Relaxed point defects in Bi4Ti3O12 (Cc)

Each is one defect in a periodic cell, named by the atoms that it adds and removes. Nearby atoms may have rearranged, and its site needn't be the most stable one. Unless it was free, the lattice is the bulk crystal's, which may come from another functional.

Bi in place of one O atom (Bi33O95Ti24, charge +3), loosely relaxed in r2SCAN:
152
Lattice="0.0104 0 -10.9134 0.0052 -10.7933 -5.4567 -16.5912 2.6983 0.0072" pbc="T T T"
O -10.624 -7.993 -15.305
O -15.278 -8.002 -15.134
O -4.897 -9.134 -14.24
Ti -2.965 -9.838 -14.097
Ti -6.898 -9.523 -13.996
O -1.178 -9.475 -13.918
Bi -2.05 -7.246 -13.925
Bi -5.183 -6.714 -13.76
Bi -13.878 -6.785 -13.688
Bi -9.213 -6.731 -13.748
Bi -15.838 -3.841 -13.714
O -7.024 -7.855 -13.033
O -11.003 -5.627 -12.887
O -10.631 -8.215 -12.586
O -6.585 -5.268 -12.613
O -3.205 -5.321 -12.624
O -10.66 -2.813 -12.573
O -15.252 -8.036 -12.447
O -15.005 -5.414 -12.34
O -14.974 -2.406 -12.277
O -1.101 -6.867 -11.66
O -4.888 -7.158 -11.506
O -8.834 -6.477 -11.476
O -5.026 -1.832 -11.524
O -8.856 -0.975 -11.505
Ti -2.666 -1.43 -11.367
O -0.93 -1.142 -11.4
O -12.938 -7.072 -11.28
Ti -6.95 -1.392 -11.255
Ti -11.21 -6.774 -11.247
Ti -6.966 -6.787 -11.22
Ti -11.17 -1.331 -11.209
Ti -2.849 -6.748 -11.137
Bi -4.752 -4.01 -11.054
Bi -4.848 -9.49 -10.98
Bi -16.465 -6.55 -11.037
Bi -9.198 -4.068 -11.034
O -12.883 -1.529 -10.98
Bi -16.414 -1.209 -11.004
Bi -13.988 1.536 -10.934
Bi -13.817 -3.826 -10.808
O -7.133 -8.374 -10.28
O -2.891 -8.443 -10.306
O -2.825 -3.031 -10.305
O -7.222 -2.945 -10.257
O -11.024 -5.205 -10.166
O -10.912 0.222 -10.14
O -10.631 -8.016 -9.853
O -6.65 -5.604 -9.872
O -10.534 -2.615 -9.863
O -3.305 -0.329 -9.897
O -6.626 -0.216 -9.855
O -3.143 -5.59 -9.774
O -15.243 -7.98 -9.714
O -15.223 -5.29 -9.679
O -15.24 -2.602 -9.674
O -15.266 0.099 -9.685
O -8.877 -4.437 -8.753
O -5.024 -3.725 -8.827
O -5.016 -9.069 -8.749
O -8.796 1.056 -8.731
Ti -2.713 -9.486 -8.586
Ti -2.647 -4.007 -8.551
O -12.915 -3.753 -8.557
O -12.968 1.578 -8.569
O -0.962 -9.714 -8.544
Ti -6.944 -9.472 -8.503
O -0.9 -4.211 -8.487
Ti -11.16 -4.052 -8.518
Ti -6.984 -4.106 -8.533
Ti -11.216 1.356 -8.524
Bi -9.208 -6.769 -8.273
Bi -4.813 -6.761 -8.305
Bi -14.029 -6.66 -8.287
Bi -9.15 -1.329 -8.289
Bi -13.968 -1.247 -8.252
Bi -16.538 -3.882 -8.212
Bi -4.954 -1.536 -8.247
Bi -16.539 1.413 -8.164
O -2.876 -7.835 -7.621
O -7.206 -7.895 -7.542
O -7.153 -2.496 -7.547
O -2.916 -2.444 -7.537
O -11.011 -5.597 -7.415
O -10.969 -0.198 -7.45
O -10.573 -2.804 -7.152
O -10.65 -8.225 -7.132
O -6.649 -5.262 -7.144
O -3.294 -5.241 -7.147
O -6.628 0.133 -7.127
O -3.364 0.089 -7.073
O -15.275 -7.961 -6.975
O -15.226 -5.297 -6.991
O -15.211 -2.633 -7.002
O -15.263 0.065 -6.964
O -5.006 -7.158 -6.113
Ti -2.687 -6.756 -6.001
O -8.872 -6.47 -6.001
O -0.928 -6.506 -6.001
O -5.045 -1.832 -6.017
O -8.863 -1.023 -6.017
O -12.921 -1.568 -5.949
O -0.963 -1.18 -5.913
O -12.968 -7.017 -5.805
Ti -11.236 -6.768 -5.789
Ti -6.968 -6.786 -5.826
Ti -6.967 -1.406 -5.754
Ti -2.709 -1.407 -5.827
Ti -11.186 -1.347 -5.827
Bi -4.834 -9.401 -5.655
Bi -13.856 -3.888 -5.659
Bi -4.751 -4.101 -5.551
Bi -16.446 -6.597 -5.518
Bi -9.231 -4.103 -5.525
Bi -16.486 -1.282 -5.48
Bi -9.198 1.306 -5.549
Bi -14 1.499 -5.514
O -2.834 -8.395 -4.922
O -7.05 -8.365 -4.821
O -7.248 -2.96 -4.774
O -2.864 -3.031 -4.825
O -11.042 -5.223 -4.686
O -11.004 0.181 -4.701
O -6.654 -5.623 -4.4
O -3.242 -5.634 -4.424
O -10.674 -2.631 -4.419
O -14.987 -2.476 -4.379
O -6.617 -0.209 -4.398
O -3.308 -0.217 -4.389
O -15.054 -5.356 -4.327
O -15.266 0.115 -4.217
O -8.881 -4.435 -3.279
O -5.033 -3.7 -3.326
O -8.865 0.981 -3.292
O -0.908 -4.3 -3.183
Ti -2.659 -4.073 -3.126
Ti -11.286 -4.045 -3.057
Ti -6.978 -4.004 -3.073
O -13.02 -3.858 -3.066
Ti -11.234 1.342 -3.066
O -12.998 1.487 -3.109
Bi -4.765 -1.371 -2.863
Bi -9.24 -1.342 -2.826
Bi -0.008 -1.13 -2.782
Bi -13.908 -0.988 -2.813
O -7.249 -2.5 -2.058
O -2.865 -2.467 -2.115
O -11.064 -0.221 -1.978
O -3.317 0.119 -1.683
O -6.597 0.152 -1.664
O -15.242 0.171 -1.504
Bi -9.162 1.347 -0.088

Bi in place of one O atom (Bi33O95Ti24, charge +5), loosely relaxed in r2SCAN:
152
Lattice="0.0104 0 -10.9134 0.0052 -10.7933 -5.4567 -16.5912 2.6983 0.0072" pbc="T T T"
O -10.55 -7.984 -15.364
O -15.288 -8.125 -15.305
Bi -13.847 -6.813 -14.291
O -4.968 -9.007 -14.237
O -0.943 -9.719 -14.134
Ti -6.907 -9.398 -13.958
Ti -2.712 -9.421 -14.033
Bi -9.208 -6.721 -13.913
Bi -4.728 -6.733 -13.779
Bi -16.435 -4.132 -13.497
O -7.221 -7.852 -12.97
O -2.803 -7.811 -13.028
O -11.018 -5.601 -12.903
O -14.941 -8.009 -12.671
O -10.638 -8.156 -12.638
O -14.743 -5.359 -12.552
O -6.619 -5.23 -12.573
O -3.279 -5.246 -12.563
O -10.644 -2.767 -12.604
O -15.269 -2.691 -12.32
O -4.96 -7.159 -11.493
O -4.922 -1.766 -11.495
O -8.792 -1.055 -11.493
O -8.882 -6.39 -11.388
O -1 -1.015 -11.408
Ti -6.826 -6.789 -11.263
Ti -2.697 -6.763 -11.29
Ti -10.685 -6.649 -11.254
O -0.937 -6.483 -11.304
Ti -2.78 -1.398 -11.262
Ti -11.18 -1.295 -11.27
Ti -6.864 -1.333 -11.267
Bi -13.934 -6.777 -11.168
O -12.968 -1.422 -11.187
Bi -4.763 -9.518 -11.084
Bi -4.772 -4.092 -11.023
Bi -9.076 -3.878 -10.993
Bi -14.073 1.169 -10.988
Bi -0.089 -4.133 -10.844
Bi -13.806 -3.652 -10.81
Bi -0.557 -9.595 -10.707
O -2.711 -8.472 -10.353
O -7.145 -8.326 -10.262
O -2.787 -2.998 -10.267
O -7.141 -2.908 -10.252
O -11.098 -5.204 -10.176
O -10.904 0.193 -10.157
O -15.195 -8.075 -9.964
O -10.699 -7.987 -9.901
O -6.566 -5.572 -9.872
O -3.304 -5.604 -9.864
O -10.579 -2.587 -9.9
O -3.302 -0.169 -9.874
O -6.552 -0.14 -9.898
O -14.921 -5.449 -9.826
O -15.275 -2.643 -9.611
O -15.358 0.007 -9.613
O -4.906 -9.022 -8.8
O -8.838 -4.385 -8.77
O -4.956 -3.66 -8.78
O -8.812 0.997 -8.762
O -12.924 1.525 -8.75
O -1.045 -9.858 -8.652
O -0.994 -4.471 -8.561
O -12.908 -3.643 -8.559
Ti -6.887 -9.428 -8.548
Ti -2.898 -9.427 -8.493
Ti -11.181 -4.001 -8.52
Ti -6.901 -4.016 -8.517
Ti -2.746 -4.043 -8.525
Ti -11.191 1.349 -8.543
Bi -9.112 -6.715 -8.254
Bi -4.83 -6.68 -8.325
Bi -9.154 -1.29 -8.261
Bi -4.759 -1.328 -8.326
Bi -14.1 -1.285 -8.171
Bi -0.076 -6.614 -8.1
Bi -16.506 1.529 -8.118
Bi -13.978 -6.755 -7.923
O -2.808 -7.822 -7.575
O -2.785 -2.424 -7.551
O -7.132 -7.863 -7.542
O -7.138 -2.462 -7.527
O -11.011 -5.574 -7.439
O -10.984 -0.176 -7.404
O -10.615 -8.175 -7.161
O -6.547 0.176 -7.153
O -3.311 0.179 -7.169
O -6.57 -5.222 -7.148
O -3.349 -5.234 -7.134
O -10.622 -2.765 -7.128
O -15.336 -8.121 -7.012
O -15.276 -5.363 -6.949
O -15.316 -2.654 -6.907
O -15.37 0.029 -6.862
O -4.918 -1.758 -6.061
O -4.96 -7.142 -6.04
O -8.829 -6.385 -6.044
O -0.997 -6.427 -5.978
O -8.789 -0.982 -6.015
O -1.029 -0.854 -5.871
O -12.961 -6.92 -5.801
Ti -6.892 -6.763 -5.791
Ti -2.789 -6.778 -5.836
Ti -11.159 -6.716 -5.846
Ti -6.87 -1.375 -5.8
Ti -2.796 -1.419 -5.818
Ti -11.227 -1.339 -5.787
O -13.018 -1.411 -5.708
Bi -4.815 -9.459 -5.556
Bi -4.813 -4.094 -5.56
Bi -9.137 1.273 -5.561
Bi -0.104 -9.503 -5.491
Bi -9.136 -4.016 -5.548
Bi -14.046 -3.948 -5.501
Bi -14.009 0.883 -5.366
Bi -0.166 -4.224 -5.339
O -2.821 -8.378 -4.85
O -7.184 -8.298 -4.788
O -2.755 -2.996 -4.82
O -7.11 -2.922 -4.802
O -10.93 -5.24 -4.687
O -10.953 0.181 -4.684
O -6.574 -5.557 -4.424
O -3.307 -5.585 -4.416
O -10.602 -2.598 -4.444
O -6.517 -0.163 -4.434
O -3.362 -0.205 -4.43
O -15.283 -5.437 -4.316
O -15.325 -2.774 -4.164
O -15.361 -0.126 -4.114
O -8.822 -4.371 -3.308
O -4.939 -3.684 -3.299
O -8.789 0.99 -3.327
O -12.93 -3.732 -3.223
O -0.991 -4.492 -3.147
Ti -2.732 -4.064 -3.065
Ti -11.212 -4.011 -3.08
O -12.982 1.431 -3.068
Ti -11.233 1.362 -3.076
Ti -6.912 -4.05 -3.042
Bi -4.812 -1.393 -2.862
Bi -9.158 -1.318 -2.836
Bi -14.086 -1.41 -2.723
Bi -0.154 -1.356 -2.583
O -7.112 -2.462 -2.082
O -2.772 -2.433 -2.099
O -10.93 -0.169 -1.952
O -6.557 0.17 -1.706
O -3.339 0.164 -1.675
O -15.412 -0.055 -1.425
Bi -9.14 1.317 -0.118

Bi in place of one O atom (Bi33O95Ti24, charge -1), loosely relaxed in r2SCAN:
152
Lattice="0.0104 0 -10.9134 0.0052 -10.7933 -5.4567 -16.5912 2.6983 0.0072" pbc="T T T"
O -7.204 -8.294 -15.694
O -10.515 -7.995 -15.345
O -15.379 -8.168 -15.213
O -4.968 -9.055 -14.219
O -0.985 -9.746 -14.095
Ti -6.897 -9.425 -13.964
Ti -2.723 -9.425 -14.001
Bi -9.052 -6.649 -13.962
O -13.016 -4.027 -13.902
Bi -14.085 -6.744 -13.771
Bi -4.764 -6.717 -13.769
Bi -0.098 -6.707 -13.712
O -7.146 -7.848 -12.993
O -2.787 -7.812 -12.994
O -10.787 -5.6 -12.934
O -10.302 -8.212 -12.63
O -6.433 -5.207 -12.637
O -3.298 -5.227 -12.594
O -10.697 -2.793 -12.579
O -15.359 -8.131 -12.49
O -15.458 -5.369 -12.464
O -15.439 -2.62 -12.493
O -8.658 -6.187 -11.588
O -4.943 -7.161 -11.488
O -4.922 -1.736 -11.526
O -8.783 -1.082 -11.479
Ti -10.489 -6.827 -11.278
Ti -6.833 -6.755 -11.251
Ti -2.719 -6.749 -11.283
O -0.992 -6.375 -11.271
O -13.026 -1.454 -11.299
Ti -2.732 -1.374 -11.278
Ti -11.295 -1.327 -11.263
Ti -6.846 -1.344 -11.26
O -0.987 -1.08 -11.303
Bi -0.023 -9.574 -10.985
Bi -4.723 -9.471 -11.027
Bi -13.013 -6.817 -11.044
Bi -14.152 -4.073 -11.001
Bi -4.775 -4.047 -11.034
Bi -9.126 -3.888 -10.985
Bi -14.09 1.354 -10.996
Bi -0.057 -4.096 -10.916
O -2.812 -8.37 -10.274
O -2.803 -2.987 -10.295
O -7.028 -2.922 -10.282
O -7.205 -8.266 -10.233
O -10.628 -5.25 -10.054
O -10.987 0.207 -10.148
O -10.308 -8.07 -9.868
O -3.312 -5.564 -9.852
O -6.534 -5.534 -9.875
O -10.707 -2.589 -9.876
O -6.527 -0.153 -9.89
O -3.298 -0.16 -9.864
O -15.385 -8.193 -9.658
O -15.283 -0.009 -9.675
O -15.461 -5.374 -9.649
O -15.387 -2.666 -9.626
O -4.982 -9.048 -8.787
O -4.908 -3.62 -8.774
O -8.786 0.896 -8.809
O -8.753 -4.172 -8.664
O -12.992 -4.005 -8.686
O -0.99 -4.291 -8.598
Ti -11.248 -4.06 -8.563
Ti -2.739 -4.014 -8.559
O -0.975 -9.742 -8.542
Ti -6.897 -9.426 -8.499
Ti -2.706 -9.427 -8.55
Ti -6.861 -4.004 -8.511
Ti -11.143 1.366 -8.527
O -12.857 1.677 -8.499
Bi -4.743 -6.722 -8.314
Bi -9.207 -1.382 -8.254
Bi -4.781 -1.343 -8.3
Bi -14.131 -6.718 -8.221
Bi -0.078 -6.697 -8.237
Bi -9.12 -6.625 -8.215
Bi -14.134 -1.368 -8.241
Bi -0.046 -1.339 -8.247
O -6.989 -2.384 -7.578
O -2.827 -2.4 -7.556
O -7.204 -7.885 -7.5
O -2.826 -7.805 -7.548
O -10.965 -5.553 -7.387
O -10.934 -0.174 -7.398
O -10.556 -8.145 -7.176
O -6.55 -5.227 -7.158
O -10.773 -2.783 -7.153
O -3.307 -5.231 -7.138
O -6.631 0.207 -7.11
O -3.266 0.189 -7.113
O -15.32 -2.725 -6.96
O -15.388 -0.047 -6.991
O -15.351 -8.121 -6.947
O -15.429 -5.361 -6.934
O -4.976 -7.154 -6.055
O -8.78 -6.299 -5.983
O -4.919 -1.692 -6.028
O -8.813 -1.199 -6.018
O -0.966 -1.083 -5.863
O -12.947 -6.965 -5.794
Ti -11.219 -6.752 -5.817
Ti -6.878 -6.758 -5.786
Ti -2.751 -6.752 -5.825
O -1.021 -6.394 -5.815
O -13.04 -1.474 -5.791
Ti -11.303 -1.371 -5.791
Ti -6.852 -1.403 -5.8
Ti -2.714 -1.367 -5.838
Bi -4.747 -9.471 -5.562
Bi -9.236 -3.997 -5.554
Bi -4.763 -4.037 -5.589
Bi -0.11 -9.546 -5.496
Bi -14.177 -4.096 -5.523
Bi -0.098 -4.137 -5.462
Bi -9.004 1.123 -5.533
Bi -14.079 1.215 -5.464
O -7.041 -2.98 -4.857
O -2.811 -2.985 -4.853
O -2.84 -8.361 -4.814
O -10.94 -5.228 -4.678
O -10.936 0.171 -4.694
O -6.52 -5.587 -4.395
O -3.353 -5.552 -4.409
O -10.748 -2.629 -4.401
O -6.621 -0.151 -4.448
O -3.271 -0.154 -4.396
O -15.482 -5.37 -4.28
O -15.333 -2.733 -4.253
O -15.422 -0.08 -4.142
O -8.756 -4.305 -3.347
O -4.921 -3.606 -3.347
O -8.78 0.873 -3.267
O -1.02 -4.337 -3.211
Ti -6.851 -4.002 -3.08
Ti -2.76 -4.02 -3.106
Ti -11.151 1.342 -3.094
O -12.891 1.535 -3.143
Ti -11.278 -4.091 -3.043
Bi -4.745 -1.311 -2.855
Bi -14.144 -1.368 -2.765
Bi -9.202 -1.389 -2.798
Bi -0.068 -1.319 -2.743
O -7.095 -2.439 -2.106
O -2.822 -2.397 -2.116
O -10.942 -0.17 -1.942
O -6.545 0.185 -1.671
O -3.304 0.181 -1.667
O -15.308 0.037 -1.478
Bi -9.156 1.279 -0.105

Bi in place of one O atom (Bi33O95Ti24, charge +2, atomic moments summing to 0.8 μB), loosely relaxed in r2SCAN:
152
Lattice="0.0104 0 -10.9134 0.0052 -10.7933 -5.4567 -16.5912 2.6983 0.0072" pbc="T T T"
O -7.287 -8.282 -15.692
O -10.508 -8.047 -15.414
O -15.293 -8.037 -15.102
Bi -8.975 -6.7 -14.321
O -4.998 -9.048 -14.235
O -0.962 -9.718 -14.033
Ti -6.927 -9.434 -13.975
Ti -2.721 -9.419 -13.985
O -12.964 -4.134 -14.008
Bi -4.756 -6.733 -13.799
Bi -14.1 -6.569 -13.786
Bi -0.103 -6.625 -13.57
O -7.238 -7.861 -12.991
O -2.8 -7.801 -13.019
O -10.696 -5.663 -12.963
O -10.316 -8.305 -12.723
O -10.722 -2.823 -12.654
O -6.552 -5.23 -12.611
O -3.298 -5.235 -12.6
O -15.343 -5.317 -12.373
O -15.399 -2.572 -12.407
O -15.202 -7.996 -12.34
O -4.929 -7.183 -11.527
Ti -10.374 -6.913 -11.536
O -4.936 -1.75 -11.516
O -8.809 -1.142 -11.518
Ti -6.813 -6.791 -11.26
Ti -2.727 -6.757 -11.284
O -0.984 -6.404 -11.332
O -13.029 -1.533 -11.29
Ti -11.28 -1.398 -11.308
Ti -6.857 -1.366 -11.283
Ti -2.729 -1.374 -11.274
O -0.969 -1.081 -11.311
O -8.672 -6.255 -11.189
Bi -4.742 -9.484 -11.021
Bi -4.782 -4.079 -11.043
Bi -9.099 -3.945 -11.022
Bi -0.019 -9.464 -10.861
Bi -0.081 -3.923 -10.85
Bi -14.202 -3.84 -10.91
Bi -14.044 1.418 -10.87
Bi -12.818 -6.53 -10.755
O -2.819 -8.375 -10.269
O -7.114 -8.333 -10.25
O -7.108 -2.987 -10.326
O -2.799 -2.986 -10.291
O -11.025 -5.366 -10.207
O -10.977 0.138 -10.199
O -10.396 -8.095 -9.945
O -6.397 -5.577 -9.877
O -3.301 -5.567 -9.858
O -10.697 -2.678 -9.932
O -6.563 -0.18 -9.91
O -3.287 -0.163 -9.858
O -15.258 -8.054 -9.639
O -15.464 -5.283 -9.571
O -15.406 -2.57 -9.615
O -15.317 0.079 -9.625
O -4.952 -9.091 -8.766
O -8.808 -4.379 -8.818
O -4.935 -3.608 -8.789
O -8.805 0.849 -8.848
O -0.969 -9.764 -8.576
O -0.988 -4.253 -8.577
Ti -11.296 -4.058 -8.57
Ti -6.87 -4.054 -8.554
Ti -2.745 -3.988 -8.552
O -13.032 -3.848 -8.579
Ti -11.151 1.276 -8.595
O -12.88 1.553 -8.625
Ti -6.871 -9.45 -8.506
Ti -2.719 -9.426 -8.542
Bi -9.166 -6.733 -8.313
Bi -4.727 -6.719 -8.337
Bi -9.182 -1.388 -8.3
Bi -4.772 -1.333 -8.317
Bi -0.116 -6.597 -8.171
Bi -14.097 -1.292 -8.174
Bi -16.574 1.505 -8.084
Bi -14.203 -6.594 -8.01
O -7.083 -2.467 -7.599
O -2.83 -2.382 -7.556
O -7.192 -7.901 -7.526
O -2.79 -7.819 -7.536
O -11.017 -5.615 -7.466
O -10.963 -0.237 -7.448
O -10.607 -8.203 -7.2
O -6.561 -5.248 -7.178
O -10.744 -2.836 -7.19
O -3.314 -5.232 -7.149
O -6.65 0.176 -7.138
O -3.282 0.19 -7.118
O -15.373 -8.047 -6.863
O -15.333 -2.635 -6.932
O -15.316 0.053 -6.905
O -15.481 -5.272 -6.824
O -4.94 -1.72 -6.056
O -8.831 -1.208 -6.055
O -4.971 -7.169 -6.04
O -8.801 -6.341 -6.008
Ti -11.229 -6.776 -5.883
O -0.953 -1.026 -5.855
O -12.976 -6.948 -5.773
Ti -6.867 -6.777 -5.849
Ti -2.755 -6.752 -5.818
O -1.021 -6.348 -5.806
O -13.038 -1.434 -5.815
Ti -11.28 -1.388 -5.826
Ti -6.86 -1.429 -5.823
Ti -2.705 -1.352 -5.827
Bi -4.733 -9.488 -5.568
Bi -9.188 -4.003 -5.624
Bi -4.763 -4.035 -5.594
Bi -14.134 -3.965 -5.465
Bi -8.969 1.08 -5.515
Bi -0.114 -9.479 -5.387
Bi -0.116 -4.121 -5.4
Bi -14.097 1.214 -5.414
O -7.049 -3.009 -4.882
O -2.827 -8.374 -4.813
O -2.814 -2.984 -4.848
O -10.871 -5.31 -4.708
O -10.903 0.104 -4.707
O -10.751 -2.695 -4.473
O -6.649 -0.196 -4.455
O -6.595 -5.635 -4.4
O -3.344 -5.562 -4.408
O -3.284 -0.172 -4.399
O -15.381 -5.363 -4.202
O -15.327 -2.68 -4.194
O -15.36 -0.005 -4.155
O -8.784 -4.327 -3.405
O -4.936 -3.653 -3.338
O -8.782 0.888 -3.272
O -1.006 -4.353 -3.184
O -12.914 1.454 -3.172
Ti -11.218 -4.125 -3.105
Ti -6.875 -4.035 -3.089
Ti -2.766 -4.025 -3.095
Ti -11.172 1.304 -3.129
Bi -4.752 -1.339 -2.854
Bi -9.205 -1.406 -2.838
Bi -14.118 -1.257 -2.704
Bi -0.054 -1.217 -2.681
O -7.113 -2.465 -2.134
O -2.818 -2.409 -2.109
O -10.955 -0.213 -1.97
O -6.564 0.153 -1.677
O -3.293 0.164 -1.666
O -15.311 0.083 -1.448
Bi -9.158 1.213 -0.175

Bi in place of one O atom (Bi33O95Ti24, charge +4, atomic moments summing to 0.8 μB), loosely relaxed in r2SCAN:
152
Lattice="0.0104 0 -10.9134 0.0052 -10.7933 -5.4567 -16.5912 2.6983 0.0072" pbc="T T T"
O -10.633 -7.998 -15.297
O -15.278 -8.017 -15.135
O -4.852 -9.129 -14.209
Ti -2.936 -9.816 -14.127
Ti -6.893 -9.517 -13.991
Bi -2.044 -7.114 -13.95
O -1.176 -9.367 -13.889
Bi -5.229 -6.667 -13.779
Bi -13.859 -6.828 -13.692
Bi -9.226 -6.72 -13.748
Bi -15.809 -3.909 -13.721
O -7.018 -7.84 -13.044
O -11.002 -5.619 -12.874
O -10.635 -8.212 -12.584
O -6.575 -5.257 -12.619
O -3.232 -5.342 -12.648
O -10.672 -2.807 -12.568
O -15.254 -8.043 -12.45
O -14.99 -5.415 -12.351
O -14.997 -2.48 -12.325
O -1.126 -6.84 -11.674
O -4.866 -7.169 -11.521
O -8.827 -6.473 -11.471
O -5.011 -1.813 -11.511
O -8.845 -0.969 -11.5
Ti -2.653 -1.433 -11.369
O -0.916 -1.152 -11.417
O -12.945 -7.078 -11.279
Ti -6.943 -1.38 -11.25
Ti -11.218 -6.779 -11.241
Ti -6.964 -6.784 -11.222
Ti -11.191 -1.336 -11.207
Ti -2.865 -6.731 -11.116
Bi -4.837 -9.485 -10.992
Bi -16.478 -6.576 -11.041
Bi -9.209 -4.068 -11.028
Bi -4.771 -3.989 -11.042
O -12.911 -1.53 -11.009
Bi -16.431 -1.236 -11.004
Bi -14.003 1.506 -10.944
Bi -13.817 -3.855 -10.803
O -7.124 -8.372 -10.288
O -2.879 -8.439 -10.309
O -2.813 -3.031 -10.31
O -7.208 -2.942 -10.266
O -11.027 -5.209 -10.156
O -10.915 0.215 -10.131
O -6.63 -5.599 -9.877
O -10.553 -2.615 -9.86
O -3.236 -0.333 -9.877
O -6.6 -0.202 -9.851
O -10.638 -8.018 -9.846
O -3.148 -5.579 -9.765
O -15.253 -7.999 -9.72
O -15.23 -5.304 -9.683
O -15.244 -2.619 -9.685
O -15.284 0.083 -9.685
O -5.007 -9.066 -8.754
O -8.871 -4.431 -8.755
O -5.018 -3.704 -8.823
O -8.784 1.059 -8.73
O -0.957 -9.733 -8.557
Ti -2.71 -9.488 -8.588
Ti -2.641 -3.999 -8.55
O -12.977 1.568 -8.557
Ti -6.94 -9.467 -8.509
O -0.894 -4.22 -8.499
Ti -11.17 -4.053 -8.512
Ti -6.982 -4.091 -8.532
O -12.926 -3.764 -8.549
Ti -11.222 1.355 -8.517
Bi -9.216 -6.766 -8.273
Bi -4.834 -6.766 -8.313
Bi -14.033 -6.683 -8.296
Bi -13.988 -1.251 -8.25
Bi -9.162 -1.33 -8.283
Bi -16.527 -3.9 -8.215
Bi -4.935 -1.513 -8.248
Bi -16.546 1.393 -8.163
O -7.189 -7.878 -7.556
O -2.86 -7.835 -7.622
O -7.149 -2.485 -7.551
O -2.9 -2.434 -7.537
O -11.008 -5.593 -7.403
O -10.972 -0.194 -7.438
O -3.286 -5.232 -7.15
O -10.656 -8.224 -7.128
O -6.636 -5.255 -7.147
O -10.583 -2.802 -7.147
O -6.625 0.145 -7.121
O -3.33 0.115 -7.082
O -15.274 -7.984 -6.981
O -15.223 -5.315 -6.989
O -15.217 -2.645 -6.992
O -15.28 0.055 -6.963
O -4.996 -7.155 -6.121
Ti -2.701 -6.755 -6.026
O -8.865 -6.477 -5.997
O -5.038 -1.814 -6.024
O -8.861 -1.022 -6.013
O -0.935 -6.516 -5.944
O -12.936 -1.57 -5.93
O -0.953 -1.147 -5.905
O -12.975 -7.026 -5.804
Ti -11.245 -6.776 -5.785
Ti -6.97 -6.78 -5.837
Ti -6.967 -1.395 -5.756
Ti -2.698 -1.382 -5.836
Ti -11.198 -1.349 -5.819
Bi -13.848 -3.904 -5.671
Bi -4.858 -9.386 -5.645
Bi -4.753 -4.075 -5.573
Bi -16.437 -6.618 -5.529
Bi -9.242 -4.102 -5.519
Bi -16.503 -1.323 -5.47
Bi -9.203 1.303 -5.543
Bi -14.015 1.474 -5.513
O -2.843 -8.365 -4.876
O -7.012 -8.366 -4.827
O -7.238 -2.96 -4.784
O -2.855 -3.015 -4.835
O -11.038 -5.232 -4.672
O -11.002 0.174 -4.688
O -6.653 -5.618 -4.404
O -3.239 -5.619 -4.445
O -10.685 -2.634 -4.416
O -6.615 -0.21 -4.39
O -3.306 -0.212 -4.386
O -15.033 -5.372 -4.325
O -15.005 -2.533 -4.348
O -15.27 0.076 -4.219
O -8.874 -4.42 -3.272
O -5.021 -3.697 -3.339
O -8.858 0.985 -3.285
O -0.957 -4.368 -3.198
Ti -11.296 -4.044 -3.05
Ti -6.977 -3.975 -3.082
Ti -2.697 -4.039 -3.145
O -13.032 -3.869 -3.058
Ti -11.244 1.343 -3.061
O -13.009 1.472 -3.102
Bi -4.769 -1.342 -2.856
Bi -9.251 -1.334 -2.821
Bi -0.014 -1.141 -2.788
Bi -13.91 -1.012 -2.816
O -7.225 -2.477 -2.063
O -2.857 -2.461 -2.117
O -11.06 -0.215 -1.966
O -3.313 0.123 -1.68
O -6.577 0.171 -1.656
O -15.247 0.128 -1.5
Bi -9.173 1.343 -0.083
